Relaxed surfaces of MgAg5 (Cmmm)

Miller indices refer to the conventional cell with roughly a = 4.1 Å, b = 12.3 Å, c = 4.1 Å. A slab's termination, or an adsorbate's site, needn't be the most stable one. Unless it was free, the lattice is the bulk crystal's, which may come from another functional.

A (010) slab (15 Ag and 3 Mg atoms), relaxed in r2SCAN:
18
Lattice="4.0748 0 0 0 4.1321 0 0 0 30.9187" pbc="T T F"
Ag 2.037 0 7.272
Ag 0 2.066 7.268
Mg 0 0 9.276
Ag 2.037 2.066 9.269
Ag 2.037 0 11.323
Ag 0 2.066 11.335
Ag 0 0 13.401
Ag 2.037 2.066 13.393
Mg 2.037 0 15.459
Ag 0 2.066 15.459
Ag 0 0 17.518
Ag 2.037 2.066 17.526
Ag 2.037 0 19.595
Ag 0 2.066 19.583
Mg 0 0 21.642
Ag 2.037 2.066 21.65
Ag 2.037 0 23.647
Ag 0 2.066 23.651

A (131) slab (25 Ag and 5 Mg atoms), relaxed in r2SCAN:
30
Lattice="5.8033 0 0 -1.5116 7.5692 0 0 0 23.9062" pbc="T T F"
Ag -0.01 1.677 7.249
Mg 2.891 1.682 7.162
Ag -0.058 6.731 7.241
Ag 2.859 6.724 7.233
Ag 1.422 4.2 7.261
Ag 4.323 4.199 7.252
Mg 0.017 0.003 9.568
Ag 2.92 0.009 9.582
Ag 1.453 2.515 9.603
Ag 4.343 2.526 9.604
Ag -0.022 5.05 9.605
Ag 2.875 5.06 9.605
Ag 1.471 0.848 11.942
Ag 4.377 0.841 11.941
Ag -0.004 3.392 11.965
Ag 2.902 3.385 11.964
Mg 1.431 5.901 11.953
Ag 4.332 5.901 11.953
Ag 0.029 1.707 14.302
Ag 2.92 1.718 14.304
Ag 1.453 4.224 14.324
Mg 4.356 4.229 14.338
Ag -0.014 6.742 14.301
Ag 2.883 6.752 14.301
Ag 2.951 0.033 16.645
Ag 0.049 0.034 16.654
Mg 1.481 2.551 16.744
Ag 4.382 2.555 16.658
Ag 0.002 5.078 16.673
Ag 2.919 5.071 16.665

A (001) slab (20 Ag and 4 Mg atoms), relaxed in r2SCAN with the first 12 atoms held:
24
Lattice="4.0748 0 0 -2.0374 6.1929 0 0 0 28.8624" pbc="T T F"
Ag 2.037 0 11.332
Ag 0 2.066 11.332
Ag 2.037 4.126 11.332
Mg 0 0 13.398
Ag 2.037 2.055 13.398
Ag 0 4.138 13.398
Ag 2.037 0 15.464
Ag 0 2.066 15.464
Ag 2.037 4.126 15.464
Mg 0 0 17.53
Ag 2.037 2.055 17.53
Ag 0 4.138 17.53
Ag 2.037 0 7.25
Ag 0 2.052 7.266
Ag 2.037 4.141 7.266
Mg 0 0 9.27
Ag 2.037 2.059 9.27
Ag 0 4.134 9.27
Ag 2.037 0 19.623
Ag 0 2.052 19.577
Ag 2.037 4.141 19.577
Ag 2.037 2.086 21.596
Ag 0 4.107 21.596
Mg 0 0 21.675

A (151) slab (30 Ag and 6 Mg atoms), relaxed in r2SCAN:
36
Lattice="5.8033 0 0 1.3495 9.5375 0 0 0 25.0788" pbc="T T F"
Ag 2.772 9.387 7.356
Ag 5.704 9.394 7.351
Mg 2.874 2.266 7.789
Ag 5.779 2.248 7.871
Ag 1.413 4.632 8.486
Ag 4.308 4.633 8.484
Ag 2.837 7.056 9.02
Ag 5.748 7.065 9.027
Mg 1.354 9.511 9.745
Ag 4.257 9.493 9.745
Ag 1.442 2.418 10.37
Ag 4.33 2.424 10.375
Ag 2.864 4.899 10.977
Ag 5.769 4.89 10.974
Ag 1.398 7.314 11.599
Mg 4.299 7.315 11.582
Ag 1.474 0.222 12.218
Ag 4.378 0.216 12.214
Ag 2.899 2.696 12.861
Ag 5.798 2.702 12.865
Mg 1.423 5.14 13.497
Ag 4.324 5.141 13.48
Ag 2.858 7.556 14.102
Ag 5.757 7.566 14.105
Ag 2.93 0.5 14.709
Ag 5.846 0.494 14.703
Mg 4.369 2.944 15.334
Ag 1.466 2.963 15.334
Ag 2.885 5.4 16.059
Ag 5.777 5.391 16.052
Ag 1.414 7.823 16.595
Ag 4.31 7.823 16.593
Ag 4.397 0.67 17.208
Mg 1.498 0.652 17.29
Ag 2.95 3.069 17.723
Ag 5.822 3.062 17.728

A (111) slab (25 Ag and 5 Mg atoms), relaxed in r2SCAN:
30
Lattice="5.8033 0 0 1.4306 6.3606 0 0 0 27.5872" pbc="T T F"
Ag 1.49 2.318 7.33
Ag 4.41 2.315 7.339
Mg 1.486 6.318 8.041
Ag 2.953 0.014 8.152
Ag 2.944 4.079 9.032
Ag 5.846 4.089 9.022
Ag 1.5 1.71 10.072
Ag 4.409 1.697 10.071
Ag 1.495 5.712 10.944
Mg 4.398 5.701 10.953
Ag 2.957 3.391 11.905
Ag 5.86 3.384 11.905
Ag 1.52 1.009 12.857
Ag 4.422 1.022 12.859
Mg 1.512 5.037 13.794
Ag 4.413 5.037 13.794
Ag 2.974 2.692 14.728
Ag 5.876 2.704 14.731
Ag 1.536 0.329 15.682
Ag 4.439 0.322 15.682
Ag 1.529 4.362 16.643
Mg 4.428 4.373 16.634
Ag 2.987 2.017 17.516
Ag 5.896 2.003 17.515
Ag 2.981 5.985 18.565
Ag 5.883 5.995 18.555
Ag 4.443 3.7 19.436
Mg 1.537 3.757 19.546
Ag 2.986 1.399 20.248
Ag 5.906 1.396 20.257
